Computed properties of Ca4Cl3FAt4 (I-42m)

Ca4Cl3FAt4 was modelled from CaFAt (P4/nmm; itself a constructed crystal) by replacing 75% of the F by Cl in an ordered pattern.

The geometry is from HSE06+D3 (VASP, 520 eV cutoff) under symmetry constraints. Values from r2SCAN+D3(BJ) (our DFT code) and r2SCAN+D3(BJ)-ATM (our DFT code) follow a separate relaxation.

Computing times, on virtual CPUs of a shared AMD EPYC server
Method | k-points | One run
HSE06+D3 (VASP) | 2×2×2 | not given
r2SCAN+D3(BJ) (our DFT code) | 4×4×4 | 2.3 min on 1 CPU
r2SCAN+D3(BJ)-ATM (our DFT code) | 4×4×4 | 95 s on 1 CPU
mBEEF (VASP) | 4×4×4 | not given
One run is the wall time to compute the 12-atom cell from scratch, at fixed geometry with those k-points, plus any analysis of its bands, orbitals and charges, which differs between methods. Semilocal runs correct the energies, forces and stresses of HSE06+D3 (VASP) for a coarse k-mesh, and a single run's time leaves them out.

Spin-orbit coupling splits the 6p bands of At by 2 eV or more, so the gaps, masses and densities of states of a method without it are rough. HSE06+D3 (VASP): In tests on layered crystals, this functional mostly had a layer's own lattice within 1%, but put the layers 2 to 3% too far apart. The HSE06+D3 k-mesh is coarse, which can put its gap about 0.1 eV off.

data_Ca4Cl3FAt4
_symmetry_space_group_name_H-M 'I-42m'
_symmetry_Int_Tables_number 121
_cell_length_a 6.236
_cell_length_b 6.236
_cell_length_c 18.993
_cell_angle_alpha 90
_cell_angle_beta 90
_cell_angle_gamma 90
loop_
_atom_site_label
_atom_site_fract_x
_atom_site_fract_y
_atom_site_fract_z
Cl1 0 0.5 0
Cl2 0 0 0
F1 0 0 0.5
Ca1 0.2736 0.2736 0.0829
At1 0.2456 0.2456 0.3326

Property | Method and value
Band gap (eV) | HSE06+D3 gives 3.95, r2SCAN+D3(BJ) gives 3.69, r2SCAN+D3(BJ)-ATM gives 3.69
Formation energy (eV/atom) | r2SCAN+D3(BJ) gives −2.435, r2SCAN+D3(BJ)-ATM gives −2.432
Volume per atom (Å³) | HSE06+D3 gives 30.77, r2SCAN+D3(BJ) gives 30.00, r2SCAN+D3(BJ)-ATM gives 30.30
Harmonic-mean electron mass (m_e) | r2SCAN+D3(BJ) gives 0.273, r2SCAN+D3(BJ)-ATM gives 0.271

In HSE06+D3 the gap is nearly direct in this ordered cell; the conduction edge is mainly At s and Ca s.

At 0 K, HSE06+D3 finds it unstable, with imaginary vibration at the zone centre (down to 61i cm⁻¹).